Relaxed structures from a DFT study of Rh(MeCp)(chd) adsorbed on Rh(111)

They can include metastable forms and reference structures, such as a clean host or a free molecule. Learned potentials proposed many of the starting structures, and made any amorphous part.

A slab (C12H15Rh101), relaxed in rev-vdW-DF2 with the first 50 atoms held:
128
Lattice="13.4753 0 0 -6.7377 11.67 0 0 0 27.5" pbc="T T F"
Rh 0 1.556 6
Rh 2.695 1.556 6
Rh 5.39 1.556 6
Rh 8.085 1.556 6
Rh 10.78 1.556 6
Rh -1.347 3.89 6
Rh 1.348 3.89 6
Rh 4.043 3.89 6
Rh 6.738 3.89 6
Rh 9.433 3.89 6
Rh -2.695 6.224 6
Rh 0 6.224 6
Rh 2.695 6.224 6
Rh 5.39 6.224 6
Rh 8.085 6.224 6
Rh -4.043 8.558 6
Rh -1.347 8.558 6
Rh 1.348 8.558 6
Rh 4.043 8.558 6
Rh 6.738 8.558 6
Rh -5.39 10.892 6
Rh -2.695 10.892 6
Rh 0 10.892 6
Rh 2.695 10.892 6
Rh 5.39 10.892 6
Rh 1.348 0.778 8.2
Rh 4.043 0.778 8.2
Rh 6.738 0.778 8.2
Rh 9.433 0.778 8.2
Rh 12.128 0.778 8.2
Rh 0 3.112 8.2
Rh 2.695 3.112 8.2
Rh 5.39 3.112 8.2
Rh 8.085 3.112 8.2
Rh 10.78 3.112 8.2
Rh -1.347 5.446 8.2
Rh 1.348 5.446 8.2
Rh 4.043 5.446 8.2
Rh 6.738 5.446 8.2
Rh 9.433 5.446 8.2
Rh -2.695 7.78 8.2
Rh 0 7.78 8.2
Rh 2.695 7.78 8.2
Rh 5.39 7.78 8.2
Rh 8.085 7.78 8.2
Rh -4.043 10.114 8.2
Rh -1.347 10.114 8.2
Rh 1.348 10.114 8.2
Rh 4.043 10.114 8.2
Rh 6.738 10.114 8.2
Rh 5.389 0.001 10.357
Rh 1.346 2.332 10.357
Rh 4.042 2.334 10.355
Rh 6.737 2.334 10.356
Rh 9.434 2.331 10.359
Rh 12.127 2.33 10.357
Rh -2.695 4.668 10.36
Rh -0.001 4.668 10.36
Rh 2.695 4.67 10.358
Rh 5.389 4.67 10.353
Rh 8.085 4.67 10.358
Rh -4.044 7.003 10.356
Rh -1.348 7.002 10.361
Rh 1.349 7.003 10.357
Rh 4.043 7.014 10.376
Rh 6.737 7.014 10.379
Rh -2.697 9.336 10.358
Rh 0.002 9.337 10.359
Rh 2.703 9.333 10.366
Rh 5.394 9.33 10.381
Rh 8.08 9.333 10.366
Rh -4.049 11.666 10.359
Rh 1.352 11.668 10.359
Rh 4.06 11.659 10.38
Rh 6.727 11.663 10.373
Rh 0.003 1.58 12.524
Rh 2.702 1.563 12.529
Rh 5.391 1.557 12.529
Rh 8.081 1.561 12.528
Rh 10.779 1.58 12.525
Rh -1.346 3.894 12.531
Rh 1.349 3.889 12.531
Rh 4.041 3.883 12.525
Rh 6.741 3.884 12.527
Rh 9.433 3.889 12.53
Rh -2.69 6.222 12.53
Rh -0.002 6.222 12.53
Rh 2.676 6.212 12.527
Rh 5.39 6.192 12.516
Rh 8.104 6.212 12.527
Rh -4.024 8.552 12.525
Rh -1.347 8.559 12.529
Rh 1.332 8.552 12.528
Rh -5.354 10.914 12.509
Rh -2.689 10.893 12.53
Rh -0.006 10.894 12.529
Rh 2.658 10.909 12.511
Rh 6.759 8.543 12.597
Rh 4.012 8.551 12.605
Rh 5.38 10.896 12.649
H 5.233 6.108 14.638
C 4.76 10.468 14.746
C 6.225 10.372 14.785
C 6.586 8.949 14.893
C 4.24 9.106 14.927
H 6.926 11.2 14.899
H 4.181 11.363 14.981
H 7.588 8.59 15.132
C 5.358 8.217 15.181
H 3.209 8.886 15.208
C 5.27 6.772 15.539
H 6.148 6.453 16.118
H 4.35 6.559 16.101
Rh 5.57 9.685 16.811
H 0.51 0.059 17.792
H -4.881 9.7 18.241
C 6.776 10.824 18.189
H 11.564 0.173 18.477
C 5.395 10.913 18.532
H 5.088 7.534 18.557
C 5.585 8.508 18.605
H 7.557 7.674 18.665
C 4.745 9.653 18.755
H 3.664 9.589 18.885
C 7.704 9.845 18.873
C 7.002 8.498 19.138
H -5.404 10.294 19.815
H 6.98 8.27 20.22

A slab (C12H15Rh101), relaxed in rev-vdW-DF2 with the first 50 atoms held:
128
Lattice="13.4753 0 0 -6.7377 11.67 0 0 0 27.5" pbc="T T F"
Rh 0 1.556 6
Rh 2.695 1.556 6
Rh 5.39 1.556 6
Rh 8.085 1.556 6
Rh 10.78 1.556 6
Rh -1.347 3.89 6
Rh 1.348 3.89 6
Rh 4.043 3.89 6
Rh 6.738 3.89 6
Rh 9.433 3.89 6
Rh -2.695 6.224 6
Rh 0 6.224 6
Rh 2.695 6.224 6
Rh 5.39 6.224 6
Rh 8.085 6.224 6
Rh -4.043 8.558 6
Rh -1.347 8.558 6
Rh 1.348 8.558 6
Rh 4.043 8.558 6
Rh 6.738 8.558 6
Rh -5.39 10.892 6
Rh -2.695 10.892 6
Rh 0 10.892 6
Rh 2.695 10.892 6
Rh 5.39 10.892 6
Rh 1.348 0.778 8.2
Rh 4.043 0.778 8.2
Rh 6.738 0.778 8.2
Rh 9.433 0.778 8.2
Rh 12.128 0.778 8.2
Rh 0 3.112 8.2
Rh 2.695 3.112 8.2
Rh 5.39 3.112 8.2
Rh 8.085 3.112 8.2
Rh 10.78 3.112 8.2
Rh -1.347 5.446 8.2
Rh 1.348 5.446 8.2
Rh 4.043 5.446 8.2
Rh 6.738 5.446 8.2
Rh 9.433 5.446 8.2
Rh -2.695 7.78 8.2
Rh 0 7.78 8.2
Rh 2.695 7.78 8.2
Rh 5.39 7.78 8.2
Rh 8.085 7.78 8.2
Rh -4.043 10.114 8.2
Rh -1.347 10.114 8.2
Rh 1.348 10.114 8.2
Rh 4.043 10.114 8.2
Rh 6.738 10.114 8.2
Rh 0.002 0.002 10.357
Rh 2.696 0.009 10.358
Rh 5.39 0.003 10.359
Rh 8.085 0 10.359
Rh 10.781 -0.001 10.36
Rh -1.344 2.336 10.357
Rh 1.349 2.342 10.365
Rh 4.042 2.349 10.382
Rh 6.734 2.336 10.357
Rh 9.433 2.334 10.36
Rh -2.692 4.668 10.359
Rh 0.009 4.665 10.366
Rh 2.695 4.666 10.376
Rh 5.373 4.66 10.38
Rh 8.082 4.667 10.358
Rh -4.042 7.002 10.356
Rh -1.34 6.999 10.361
Rh 1.361 6.995 10.382
Rh 4.023 6.989 10.382
Rh 6.73 6.997 10.357
Rh -5.389 9.337 10.354
Rh -2.694 9.337 10.357
Rh 0.001 9.334 10.359
Rh 2.695 9.332 10.357
Rh 5.388 9.331 10.356
Rh -0.011 1.543 12.527
Rh 2.695 1.511 12.511
Rh 5.411 1.542 12.527
Rh 8.094 1.553 12.529
Rh 10.782 1.554 12.529
Rh -1.361 3.883 12.526
Rh 6.766 3.879 12.524
Rh 9.437 3.891 12.53
Rh -2.696 6.225 12.529
Rh -0.032 6.243 12.515
Rh 5.436 6.243 12.504
Rh 8.097 6.226 12.528
Rh -4.04 8.557 12.528
Rh -1.35 8.563 12.529
Rh 1.347 8.581 12.527
Rh 4.049 8.584 12.521
Rh 6.748 8.562 12.524
Rh -5.39 10.886 12.529
Rh -2.69 10.884 12.53
Rh 0.003 10.891 12.532
Rh 2.699 10.899 12.53
Rh 5.396 10.892 12.529
Rh 1.334 3.882 12.567
Rh 4.072 3.891 12.689
Rh 2.698 6.249 12.718
C 3.148 3.562 14.747
C 1.776 4.124 14.668
C 4.107 4.673 14.793
C 1.933 5.59 14.817
C 3.354 5.947 14.85
H 3.372 2.513 14.946
H 4.786 7.579 14.878
H 0.883 3.58 15.001
H 5.141 4.589 15.131
H 1.114 6.27 15.056
C 3.921 7.211 15.458
H 3.163 8.007 15.471
H 4.268 7.034 16.49
Rh 2.668 4.526 16.714
H 3.545 2.147 17.892
H 1.093 1.836 17.984
H -0.292 3.687 18.062
H 0.688 5.962 18.086
C 2.891 2.98 18.17
C 1.315 5.085 18.275
C 3.529 4.185 18.603
C 1.51 2.601 18.656
C 0.584 3.833 18.712
H 4.608 4.276 18.741
C 2.669 5.33 18.66
H 3.068 6.331 18.837
H 1.595 2.121 19.648
H 0.185 3.986 19.731

A slab (C12H15Rh101), relaxed in rev-vdW-DF2 with the first 50 atoms held:
128
Lattice="13.4753 0 0 -6.7377 11.67 0 0 0 27.5" pbc="T T F"
Rh 0 1.556 6
Rh 2.695 1.556 6
Rh 5.39 1.556 6
Rh 8.085 1.556 6
Rh 10.78 1.556 6
Rh -1.347 3.89 6
Rh 1.348 3.89 6
Rh 4.043 3.89 6
Rh 6.738 3.89 6
Rh 9.433 3.89 6
Rh -2.695 6.224 6
Rh 0 6.224 6
Rh 2.695 6.224 6
Rh 5.39 6.224 6
Rh 8.085 6.224 6
Rh -4.043 8.558 6
Rh -1.347 8.558 6
Rh 1.348 8.558 6
Rh 4.043 8.558 6
Rh 6.738 8.558 6
Rh -5.39 10.892 6
Rh -2.695 10.892 6
Rh 0 10.892 6
Rh 2.695 10.892 6
Rh 5.39 10.892 6
Rh 1.348 0.778 8.2
Rh 4.043 0.778 8.2
Rh 6.738 0.778 8.2
Rh 9.433 0.778 8.2
Rh 12.128 0.778 8.2
Rh 0 3.112 8.2
Rh 2.695 3.112 8.2
Rh 5.39 3.112 8.2
Rh 8.085 3.112 8.2
Rh 10.78 3.112 8.2
Rh -1.347 5.446 8.2
Rh 1.348 5.446 8.2
Rh 4.043 5.446 8.2
Rh 6.738 5.446 8.2
Rh 9.433 5.446 8.2
Rh -2.695 7.78 8.2
Rh 0 7.78 8.2
Rh 2.695 7.78 8.2
Rh 5.39 7.78 8.2
Rh 8.085 7.78 8.2
Rh -4.043 10.114 8.2
Rh -1.347 10.114 8.2
Rh 1.348 10.114 8.2
Rh 4.043 10.114 8.2
Rh 6.738 10.114 8.2
Rh 8.085 0 10.355
Rh 10.78 0 10.356
Rh -1.348 2.336 10.358
Rh 1.347 2.334 10.36
Rh 4.042 2.333 10.36
Rh 6.737 2.336 10.358
Rh 9.432 2.336 10.353
Rh -2.696 4.68 10.379
Rh -0.002 4.669 10.356
Rh 2.695 4.669 10.361
Rh 5.391 4.669 10.356
Rh 8.086 4.68 10.377
Rh -4.04 6.996 10.381
Rh -1.354 6.999 10.367
Rh 1.346 7.002 10.358
Rh 4.044 7.003 10.359
Rh 6.745 6.999 10.365
Rh -5.374 9.326 10.379
Rh -2.707 9.328 10.375
Rh -0.007 9.333 10.358
Rh 2.694 9.337 10.357
Rh 5.395 9.334 10.359
Rh -6.737 11.667 10.359
Rh -4.044 11.666 10.357
Rh -1.35 11.667 10.357
Rh 8.084 1.549 12.525
Rh 0 1.555 12.531
Rh 2.696 1.56 12.531
Rh 5.391 1.554 12.531
Rh 10.784 1.551 12.527
Rh -1.329 3.879 12.527
Rh 1.352 3.888 12.529
Rh 4.04 3.888 12.53
Rh 6.719 3.877 12.527
Rh 9.432 3.857 12.516
Rh 0.018 6.218 12.526
Rh 2.695 6.225 12.529
Rh 5.373 6.217 12.527
Rh -1.312 8.579 12.51
Rh 1.353 8.559 12.53
Rh 4.037 8.56 12.528
Rh 6.7 8.576 12.51
Rh -5.391 10.917 12.524
Rh -2.692 10.916 12.525
Rh 0.007 10.898 12.529
Rh 2.696 10.893 12.529
Rh 5.385 10.897 12.528
Rh -2.673 6.214 12.601
Rh 8.055 6.213 12.603
Rh -4.051 8.562 12.653
H 9.379 3.768 14.635
C 8.731 8.111 14.729
C -3.277 8.069 14.795
C -2.868 6.66 14.911
C 8.256 6.728 14.893
H -2.609 8.92 14.93
H 8.115 8.983 14.954
C 9.405 5.883 15.173
H -1.856 6.336 15.159
H 7.233 6.476 15.176
C 9.362 4.436 15.534
H 8.437 4.189 16.073
H 10.236 4.152 16.137
Rh -3.961 7.357 16.807
H -2.469 9.517 17.837
C -2.884 8.579 18.221
H -0.981 7.612 18.36
H -4.913 9.45 18.447
H 9.142 5.173 18.54
C -4.278 8.565 18.519
C 9.566 6.181 18.602
H -1.88 5.506 18.688
C 8.64 7.26 18.727
H 7.562 7.114 18.824
C -1.91 7.676 18.945
C -2.509 6.273 19.167
H -1.632 8.145 19.907
H -2.533 6.018 20.243

A slab (C12H15Rh101), relaxed in rev-vdW-DF2 with the first 50 atoms held:
128
Lattice="13.4753 0 0 -6.7377 11.67 0 0 0 27.5" pbc="T T F"
Rh 0 1.556 6
Rh 2.695 1.556 6
Rh 5.39 1.556 6
Rh 8.085 1.556 6
Rh 10.78 1.556 6
Rh -1.347 3.89 6
Rh 1.348 3.89 6
Rh 4.043 3.89 6
Rh 6.738 3.89 6
Rh 9.433 3.89 6
Rh -2.695 6.224 6
Rh 0 6.224 6
Rh 2.695 6.224 6
Rh 5.39 6.224 6
Rh 8.085 6.224 6
Rh -4.043 8.558 6
Rh -1.347 8.558 6
Rh 1.348 8.558 6
Rh 4.043 8.558 6
Rh 6.738 8.558 6
Rh -5.39 10.892 6
Rh -2.695 10.892 6
Rh 0 10.892 6
Rh 2.695 10.892 6
Rh 5.39 10.892 6
Rh 1.348 0.778 8.2
Rh 4.043 0.778 8.2
Rh 6.738 0.778 8.2
Rh 9.433 0.778 8.2
Rh 12.128 0.778 8.2
Rh 0 3.112 8.2
Rh 2.695 3.112 8.2
Rh 5.39 3.112 8.2
Rh 8.085 3.112 8.2
Rh 10.78 3.112 8.2
Rh -1.347 5.446 8.2
Rh 1.348 5.446 8.2
Rh 4.043 5.446 8.2
Rh 6.738 5.446 8.2
Rh 9.433 5.446 8.2
Rh -2.695 7.78 8.2
Rh 0 7.78 8.2
Rh 2.695 7.78 8.2
Rh 5.39 7.78 8.2
Rh 8.085 7.78 8.2
Rh -4.043 10.114 8.2
Rh -1.347 10.114 8.2
Rh 1.348 10.114 8.2
Rh 4.043 10.114 8.2
Rh 6.738 10.114 8.2
Rh 5.388 -0.001 10.36
Rh 8.084 0 10.36
Rh 10.778 0 10.359
Rh 1.348 2.333 10.361
Rh 4.043 2.334 10.36
Rh 6.738 2.337 10.361
Rh 9.43 2.338 10.359
Rh 12.127 2.332 10.357
Rh -2.696 4.669 10.358
Rh 0 4.668 10.357
Rh 2.696 4.668 10.361
Rh 5.393 4.67 10.36
Rh 8.085 4.68 10.374
Rh -4.043 7.003 10.373
Rh -1.354 7 10.363
Rh 1.348 7.002 10.359
Rh 4.046 7.003 10.361
Rh 6.748 6.998 10.367
Rh -5.38 9.329 10.371
Rh -2.705 9.331 10.374
Rh -0.007 9.335 10.36
Rh 2.693 9.336 10.36
Rh 5.392 9.334 10.359
Rh -4.043 11.667 10.358
Rh 6.738 11.667 10.36
Rh 0 1.555 12.53
Rh 2.697 1.559 12.531
Rh 5.394 1.556 12.533
Rh 8.086 1.551 12.532
Rh 10.782 1.552 12.531
Rh -1.339 3.878 12.525
Rh 1.351 3.888 12.529
Rh 4.043 3.888 12.531
Rh 6.732 3.883 12.531
Rh 9.437 3.866 12.523
Rh -2.674 6.205 12.53
Rh 0.013 6.22 12.529
Rh 2.699 6.224 12.531
Rh 5.381 6.219 12.528
Rh -1.331 8.567 12.524
Rh 1.349 8.558 12.531
Rh 4.036 8.559 12.53
Rh 6.706 8.575 12.51
Rh -5.392 10.909 12.528
Rh -2.692 10.908 12.528
Rh 0.004 10.894 12.532
Rh 2.695 10.891 12.531
Rh 5.386 10.895 12.53
Rh 8.088 6.222 12.614
Rh -4.044 8.571 12.623
C 8.524 6.71 14.776
C -4.481 8.106 14.798
H -0.645 6.196 14.88
H 7.477 6.432 14.956
H -5.156 8.951 14.96
C 9.65 5.889 15.21
H 9.632 4.803 15.299
C -3.106 8.079 15.281
C -2.667 6.715 15.426
H -2.474 8.955 15.419
C -1.289 6.262 15.785
H -1.305 5.263 16.244
H -0.806 6.97 16.474
Rh 9.298 7.162 16.99
H 8.623 4.775 18.333
H -2.928 9.144 18.548
C 9.018 5.76 18.601
H 7 6.683 18.571
C 8.075 6.827 18.693
C -3.397 8.169 18.717
H 8.031 9.037 18.688
C 8.65 8.14 18.754
H -2.47 5.055 18.959
H -1.543 7.17 19.111
C -3.183 5.757 19.416
C -2.573 7.17 19.501
H 10.077 5.357 20.425
H -2.499 7.508 20.551
